Relaxed structures: P21/m MoTe2(001) on I4/mcm Co2B(110)

2 cells of MoTe2(001) on 3 of Co2B(110), with [010] along [1-10]; the film is strained by +0.5% and −0.7% in the plane and +0.4% along its normal. The learned potential PET-MAD placed the film on the substrate, for up to three pairs of terminations. DFT then relaxed up to 6 Å on each side of the interface, with the rest of the substrate held and the rest of the film rigid, and the same atoms of each slab alone.

The interface (24 B, 48 Co, 8 Mo and 16 Te atoms), relaxed in r2SCAN+rVV10:
96
Lattice="-5.9308 3.6217 0 -0.3521 -7.2435 0 0 0 40.32" pbc="T T F"
Co -0.729 -4.527 7.342
Co -2.588 -0.905 7.342
Co -4.448 2.716 7.342
B -2.765 -4.527 7.908
B -5.73 -2.716 7.908
B -1.659 -2.716 7.908
B -4.624 -0.905 7.908
B -0.553 -0.905 7.908
B -3.518 0.905 7.908
Co -3.694 -2.716 8.475
Co -5.554 0.905 8.475
Co -1.483 0.905 8.475
Co -1.728 -3.917 9.646
Co -5.661 -1.515 9.646
Co -1.589 -1.516 9.646
Co -3.588 -0.295 9.646
Co -3.449 2.106 9.646
Co -5.447 3.326 9.646
Co -3.694 -2.716 10.816
Co -5.554 0.905 10.816
Co -1.483 0.905 10.816
B -2.765 -4.527 11.383
B -5.73 -2.716 11.383
B -1.659 -2.716 11.383
B -4.624 -0.905 11.383
B -0.553 -0.905 11.383
B -3.518 0.905 11.383
Co -0.729 -4.527 11.95
Co -2.588 -0.905 11.95
Co -4.448 2.716 11.95
Co -2.695 -3.326 13.12
Co -4.693 -2.106 13.12
Co -0.622 -2.106 13.12
Co -4.555 0.295 13.12
Co -0.484 0.295 13.12
Co -2.482 1.516 13.12
Co -0.729 -4.527 14.291
Co -2.588 -0.905 14.291
Co -4.448 2.716 14.291
B -2.765 -4.527 14.858
B -5.73 -2.716 14.858
B -1.659 -2.716 14.858
B -4.624 -0.905 14.858
B -0.553 -0.905 14.858
B -3.518 0.905 14.858
Co -3.694 -2.716 15.418
Co -5.554 0.905 15.41
Co -1.484 0.904 15.416
Co -1.729 -3.92 16.593
Co -5.664 -1.516 16.593
Co -1.594 -1.518 16.609
Co -3.589 -0.301 16.609
Co -3.454 2.104 16.592
Co -5.447 3.32 16.592
Co -1.832 -6.332 17.741
Co -3.708 -2.738 17.749
Co -5.558 0.9 17.734
B -2.768 -4.533 18.334
B -1.716 -2.776 18.344
B -5.734 -2.72 18.336
B -4.653 -0.982 18.344
B -0.533 -0.852 18.33
B -3.48 0.947 18.329
Co -0.733 -4.531 18.891
Co -2.594 -0.913 18.902
Co -4.453 2.708 18.901
Co -0.642 -2.107 19.931
Co -4.548 0.279 19.931
Co -0.831 -6.909 20.044
Co -2.803 -5.707 20.048
Co -2.742 -3.373 20.079
Co -4.714 -2.168 20.081
Te -2.655 -1.01 21.605
Te -5.547 0.921 22.133
Te -2.756 -4.626 22.473
Te -5.827 -2.75 22.472
Mo -0.971 -1.156 23.846
Mo -3.554 0.422 23.846
Mo -3.492 -2.381 23.978
Mo -0.511 -4.164 24.085
Te -4.472 2.684 25.318
Te -1.798 -6.273 25.492
Te -1.684 -2.671 25.964
Te -4.577 -0.905 25.964
Te -0.316 -0.518 28.984
Te -3.281 1.293 28.984
Te -0.485 -4.122 29.589
Te -3.45 -2.311 29.589
Mo -2.15 -0.188 30.933
Mo -5.116 1.623 30.933
Mo -2.789 -4.562 31.138
Mo -5.755 -2.752 31.138
Te -1.495 -2.446 32.507
Te -4.46 -0.635 32.507
Te -1.662 -6.051 33.088
Te -4.628 -4.241 33.088

The strained slab of P21/m MoTe2(001) alone (8 Mo and 16 Te atoms), relaxed in r2SCAN+rVV10:
24
Lattice="-5.9308 3.6217 0 -0.3521 -7.2435 0 0 0 25.6" pbc="T T F"
Te -2.663 -1.023 7.233
Te -5.63 0.785 7.23
Te -2.871 -4.692 7.813
Te -5.835 -2.883 7.808
Mo -0.844 -1.386 9.18
Mo -3.814 0.427 9.181
Mo -0.563 -4.25 9.37
Mo -3.538 -2.433 9.37
Te -1.508 0.871 10.723
Te -4.475 2.684 10.725
Te -1.719 -2.802 11.319
Te -4.682 -0.989 11.326
Te -0.326 -0.544 14.217
Te -3.292 1.267 14.217
Te -0.495 -4.148 14.821
Te -3.461 -2.337 14.821
Mo -2.161 -0.214 16.166
Mo -5.126 1.597 16.166
Mo -2.8 -4.589 16.371
Mo -5.765 -2.778 16.371
Te -1.505 -2.472 17.74
Te -4.471 -0.661 17.74
Te -1.673 -6.078 18.321
Te -4.638 -4.267 18.321

The interface (24 B, 48 Co, 8 Mo and 16 Te atoms), relaxed in r2SCAN+rVV10:
96
Lattice="-5.9308 3.6217 0 -0.3521 -7.2435 0 0 0 40.32" pbc="T T F"
Co -0.729 -4.527 7.356
Co -2.588 -0.905 7.356
Co -4.448 2.716 7.356
B -2.765 -4.527 7.923
B -5.73 -2.716 7.923
B -1.659 -2.716 7.923
B -4.624 -0.905 7.923
B -0.553 -0.905 7.923
B -3.518 0.905 7.923
Co -3.694 -2.716 8.489
Co -5.554 0.905 8.489
Co -1.483 0.905 8.489
Co -1.728 -3.917 9.66
Co -5.661 -1.515 9.66
Co -1.589 -1.516 9.66
Co -3.588 -0.295 9.66
Co -3.449 2.106 9.66
Co -5.447 3.326 9.66
Co -3.694 -2.716 10.831
Co -5.554 0.905 10.831
Co -1.483 0.905 10.831
B -2.765 -4.527 11.397
B -5.73 -2.716 11.397
B -1.659 -2.716 11.397
B -4.624 -0.905 11.397
B -0.553 -0.905 11.397
B -3.518 0.905 11.397
Co -0.729 -4.527 11.964
Co -2.588 -0.905 11.964
Co -4.448 2.716 11.964
Co -2.695 -3.326 13.135
Co -4.693 -2.106 13.135
Co -0.622 -2.106 13.135
Co -4.555 0.295 13.135
Co -0.484 0.295 13.135
Co -2.482 1.516 13.135
Co -0.729 -4.527 14.305
Co -2.588 -0.905 14.305
Co -4.448 2.716 14.305
B -2.765 -4.527 14.872
B -5.73 -2.716 14.872
B -1.659 -2.716 14.872
B -4.624 -0.905 14.872
B -0.553 -0.905 14.872
B -3.518 0.905 14.872
Co -3.695 -2.717 15.432
Co -5.553 0.907 15.43
Co -1.483 0.906 15.424
Co -3.801 -5.133 16.625
Co -5.797 -3.916 16.625
Co -1.726 -3.917 16.607
Co -5.661 -1.513 16.607
Co -1.592 -1.511 16.606
Co -3.583 -0.295 16.606
Co -1.833 -6.335 17.749
Co -3.682 -2.696 17.762
Co -5.56 0.896 17.753
B -0.578 -0.97 18.347
B -3.566 0.854 18.346
B -2.736 -4.444 18.357
B -5.67 -2.654 18.357
B -1.657 -2.714 18.352
B -4.623 -0.902 18.351
Co -4.797 -4.522 18.913
Co -0.728 -4.526 18.906
Co -2.587 -0.902 18.917
Co -0.818 -6.952 19.937
Co -2.847 -5.713 19.936
Co -2.68 -3.269 20.099
Co -0.631 -2.153 20.064
Co -4.65 -2.067 20.098
Co -4.593 0.267 20.066
Te -4.76 -4.455 21.612
Te -1.518 0.855 22.136
Te -1.597 -2.726 22.489
Te -4.668 -0.851 22.49
Mo -0.17 -0.698 23.849
Mo -3.516 1.345 23.849
Mo -3.934 -3.097 23.999
Mo -0.984 -4.937 24.102
Te -2.6 -0.916 25.33
Te -5.623 0.8 25.5
Te -2.857 -4.595 25.98
Te -5.756 -2.825 25.981
Te -1.447 -2.356 29.028
Te -4.412 -0.545 29.028
Te -1.639 -6.003 29.633
Te -4.604 -4.193 29.633
Mo -2.58 -0.879 30.98
Mo -5.545 0.932 30.98
Mo -2.289 -3.747 31.18
Mo -5.254 -1.936 31.18
Te -0.269 -0.438 32.554
Te -3.235 1.373 32.554
Te -0.454 -4.077 33.131
Te -3.419 -2.266 33.131

The strained slab of P21/m MoTe2(001) alone (8 Mo and 16 Te atoms), relaxed in r2SCAN+rVV10:
24
Lattice="-5.9308 3.6217 0 -0.3521 -7.2435 0 0 0 25.6" pbc="T T F"
Te -1.535 0.822 7.224
Te -4.502 2.629 7.23
Te -1.692 -2.766 7.813
Te -4.654 -0.956 7.807
Mo -0.397 -0.638 9.174
Mo -3.353 1.167 9.173
Mo -1.021 -5.021 9.376
Mo -3.999 -3.203 9.377
Te -2.695 -1.078 10.726
Te -5.657 0.734 10.721
Te -2.855 -4.676 11.321
Te -5.823 -2.87 11.33
Te -1.468 -2.401 14.218
Te -4.433 -0.59 14.218
Te -1.659 -6.048 14.822
Te -4.625 -4.237 14.822
Mo -2.6 -0.923 16.17
Mo -5.566 0.888 16.17
Mo -2.309 -3.791 16.369
Mo -5.275 -1.98 16.369
Te -0.29 -0.482 17.743
Te -3.255 1.329 17.743
Te -0.475 -4.121 18.32
Te -3.44 -2.31 18.32

The interface (24 B, 48 Co, 8 Mo and 16 Te atoms), relaxed in r2SCAN+rVV10:
96
Lattice="-5.9308 3.6217 0 -0.3521 -7.2435 0 0 0 40.32" pbc="T T F"
Co -1.728 -3.917 7.148
Co -5.661 -1.515 7.148
Co -1.589 -1.516 7.148
Co -3.588 -0.295 7.148
Co -3.449 2.106 7.148
Co -5.447 3.326 7.148
Co -3.694 -2.716 8.319
Co -5.554 0.905 8.319
Co -1.483 0.905 8.319
B -2.765 -4.527 8.886
B -5.73 -2.716 8.886
B -1.659 -2.716 8.886
B -4.624 -0.905 8.886
B -0.553 -0.905 8.886
B -3.518 0.905 8.886
Co -0.729 -4.527 9.453
Co -2.588 -0.905 9.453
Co -4.448 2.716 9.453
Co -2.695 -3.326 10.623
Co -4.693 -2.106 10.623
Co -0.622 -2.106 10.623
Co -4.555 0.295 10.623
Co -0.484 0.295 10.623
Co -2.482 1.516 10.623
Co -0.729 -4.527 11.794
Co -2.588 -0.905 11.794
Co -4.448 2.716 11.794
B -2.765 -4.527 12.36
B -5.73 -2.716 12.36
B -1.659 -2.716 12.36
B -4.624 -0.905 12.36
B -0.553 -0.905 12.36
B -3.518 0.905 12.36
Co -3.694 -2.716 12.927
Co -5.554 0.905 12.927
Co -1.483 0.905 12.927
Co -1.728 -3.917 14.098
Co -5.661 -1.515 14.098
Co -1.589 -1.516 14.098
Co -3.588 -0.295 14.098
Co -3.449 2.106 14.098
Co -5.447 3.326 14.098
Co -1.827 -6.326 15.265
Co -3.693 -2.714 15.265
Co -5.557 0.901 15.263
B -1.68 -2.738 15.849
B -4.634 -0.934 15.848
B -0.55 -0.9 15.822
B -3.515 0.91 15.822
B -2.752 -4.492 15.851
B -5.705 -2.689 15.851
Co -4.795 -4.517 16.411
Co -0.726 -4.523 16.448
Co -2.588 -0.906 16.408
Co -0.835 -6.942 17.544
Co -2.83 -5.726 17.543
Co -0.615 -2.098 17.536
Co -4.551 0.306 17.536
Co -2.68 -3.326 17.657
Co -4.699 -2.092 17.657
Co -4.767 -4.471 18.748
Co -2.608 -0.936 18.738
Co -0.72 -4.513 18.826
B -2.772 -4.615 19.319
B -5.805 -2.762 19.318
B -1.575 -2.638 19.322
B -0.561 -0.899 19.277
B -4.593 -0.795 19.322
B -3.51 0.901 19.276
Co -1.51 0.863 19.786
Co -5.511 0.976 19.775
Co -3.682 -2.703 19.998
Te -5.011 1.811 22.013
Te -1.892 0.253 22.127
Te -2.274 -3.504 22.603
Te -5.062 -1.801 22.606
Mo -0.03 -0.288 23.98
Mo -3.223 1.663 23.981
Mo -5.827 0.476 24.15
Mo -2.81 -1.25 24.182
Te -1.187 -5.258 25.491
Te -4.113 -3.382 25.589
Te -0.992 -1.655 26.116
Te -4 0.183 26.116
Te -2.954 -4.835 29.149
Te -5.92 -3.024 29.149
Te -2.771 -1.195 29.754
Te -5.736 0.616 29.754
Mo -1.823 -6.315 31.098
Mo -4.789 -4.504 31.098
Mo -2.11 -3.447 31.303
Mo -5.075 -1.636 31.303
Te -0.816 -1.33 32.673
Te -3.781 0.481 32.673
Te -0.983 -4.936 33.254
Te -3.949 -3.125 33.254
